Relaxed structures from a DFT study of Al on Si's site next to Si on N's site in Si3N4 (P63/m); on the N site with 3 Si at 1.73 Å

They can include metastable forms, forms that only their symmetry keeps from distorting, and reference structures, such as a clean host or a free molecule. Many lattices were held, and may come from another functional. Learned potentials proposed many of the starting structures, and made any amorphous part.

A supercell with the defect (1 Al, 95 N and 72 Si atoms, charge +2), relaxed in r2SCAN:
168
Lattice="0 -13.173 0 11.4082 -6.5865 0 -3.8027 6.5865 11.6245" pbc="T T T"
Al 1.334 -13.55 0.636
N 8.685 -15.394 0.722
Si 10.07 -14.358 0.722
N 5.435 -12.786 0.707
N 1.324 -11.484 0.73
N 8.962 -11.225 0.726
Si -0.233 -10.543 0.725
Si 7.407 -10.466 0.716
N 0.037 -8.847 0.729
N 7.604 -8.756 0.718
N 4.82 -8.722 0.731
Si 1.602 -8.126 0.729
Si 9.189 -8.111 0.717
Si 6.231 -7.718 0.727
N 1.365 -6.418 0.725
N 9.047 -6.384 0.72
N 5.152 -4.585 0.735
N 0.849 -2.115 0.727
Si 5.64 -14.47 0.769
Si 3.496 -4.038 0.757
Si 3.566 -1.816 1.454
N 2.483 -13.486 2.144
N 10.4 -17.627 2.182
Si 7.913 -15.878 2.192
N 6.397 -15.06 2.203
N 10.025 -13.414 2.18
Si 5.266 -11.937 2.182
Si 2.314 -11.659 2.212
Si 9.791 -11.69 2.177
N 3.845 -10.956 2.164
N 6.617 -10.907 2.199
Si 4.031 -9.223 2.183
N 2.424 -8.591 2.185
N 9.993 -8.565 2.196
N 6.201 -6.777 2.183
Si 1.314 -5.51 2.201
Si 8.982 -5.456 2.185
Si 6.023 -5.058 2.177
N 2.769 -4.592 2.222
N -0.022 -4.423 2.182
N 7.616 -4.4 2.175
Si 0.14 -2.714 2.18
N 3.804 -2.207 3.318
Si 5.494 -14.645 3.603
Si 10.067 -14.355 3.644
N 5.224 -12.945 3.607
N 1.391 -11.284 3.61
N 8.978 -11.222 3.633
Si -0.202 -10.539 3.634
N 0.024 -8.832 3.634
N 4.819 -8.743 3.641
Si 6.225 -7.727 3.642
N 9.019 -6.382 3.641
N 5.201 -4.602 3.637
Si 3.591 -4.026 3.614
N 0.986 -2.196 3.629
N 8.689 -15.397 3.654
Si 7.419 -10.468 3.654
N 7.603 -8.76 3.661
Si 1.597 -8.142 3.653
Si 9.186 -8.1 3.653
N 1.363 -6.431 3.662
Si 2.341 -1.171 3.674
Si 5.2 -12.007 5.084
Si 2.228 -11.662 5.098
N 3.81 -10.983 5.071
N 6.592 -10.989 5.085
Si 4.02 -9.26 5.096
N 2.427 -8.583 5.104
N -1.39 -6.81 5.084
N 6.194 -6.787 5.095
Si 1.37 -5.452 5.092
Si 8.996 -5.438 5.096
Si -1.592 -5.089 5.08
Si 6.03 -5.07 5.098
N -0.001 -4.404 5.087
N 2.783 -4.412 5.071
N 7.616 -4.396 5.087
Si 0.188 -2.692 5.107
Si 7.838 -2.689 5.086
N -1.379 -1.973 5.095
N 6.236 -1.971 5.063
N 2.411 -0.227 5.086
N -0.996 2.148 5.09
N 3.809 -2.199 6.444
N 8.625 -15.353 6.537
N 5.212 -12.966 6.525
N 1.38 -11.214 6.533
N 8.982 -11.216 6.525
Si -0.205 -10.507 6.547
Si 7.402 -10.499 6.54
N 4.819 -8.762 6.546
N 7.606 -8.784 6.548
Si 9.195 -8.106 6.549
Si -1.379 -7.751 6.541
Si 6.224 -7.744 6.545
N 1.428 -6.386 6.546
N 9.018 -6.383 6.546
N 5.186 -4.612 6.537
Si 3.604 -3.919 6.525
N 1.02 -2.18 6.539
Si 5.402 -1.513 6.521
N 0.004 -8.791 6.563
Si 1.595 -8.113 6.559
Si 2.421 -1.169 6.552
Si 5.183 -12.012 7.981
N 3.801 -10.974 7.988
N 6.589 -11.003 7.985
Si 4.01 -9.258 7.999
N 2.421 -8.555 8.021
N -1.402 -6.805 7.988
N 6.193 -6.793 7.994
Si 1.396 -5.424 7.987
Si -1.583 -5.076 7.967
Si 6.019 -5.071 7.992
N 0.008 -4.392 7.993
N 2.79 -4.391 7.974
N 7.608 -4.394 7.994
Si 0.209 -2.672 7.997
Si 7.815 -2.678 7.987
N -1.373 -1.973 7.994
N 6.23 -1.967 7.971
N 2.399 -0.199 7.982
Si -2.419 1.153 7.997
Si 2.213 1.524 7.993
N -1.014 2.179 8.004
Si 7.392 -10.49 9.428
N 4.832 -8.775 9.446
Si 6.223 -7.743 9.441
N -2.412 -4.556 9.407
N 5.177 -4.62 9.44
Si 3.614 -3.875 9.412
N 3.804 -2.165 9.389
N 1.017 -2.145 9.441
Si -2.217 -1.532 9.441
Si 5.389 -1.503 9.416
Si 2.423 -1.134 9.441
N -2.402 0.19 9.441
N 5.208 0.215 9.432
N 1.374 1.978 9.447
N -2.792 4.395 9.449
N 7.599 -8.782 9.451
Si 1.6 -8.081 9.478
Si -1.389 -7.752 9.453
N 1.428 -6.353 9.455
Si -0.213 2.672 9.462
N 0.009 -8.781 9.561
N -1.433 -6.732 10.811
Si -1.52 -5.029 10.791
Si 5.175 -12.024 10.886
N 3.799 -10.975 10.908
N 6.605 -11.034 10.886
Si 4.042 -9.268 10.902
N 2.475 -8.503 10.924
N 6.203 -6.811 10.905
Si 1.443 -5.346 10.865
Si 5.991 -5.091 10.897
N 7.583 -4.416 10.904
N 0.031 -4.344 10.906
N 2.806 -4.311 10.862
Si 7.769 -2.709 10.876
Si 0.227 -2.627 10.897
N -1.381 -1.992 10.901
N 6.201 -1.974 10.87
N 2.396 -0.186 10.9
Si -2.462 1.121 10.893
Si 2.204 1.537 10.899
N -1.051 2.136 10.896
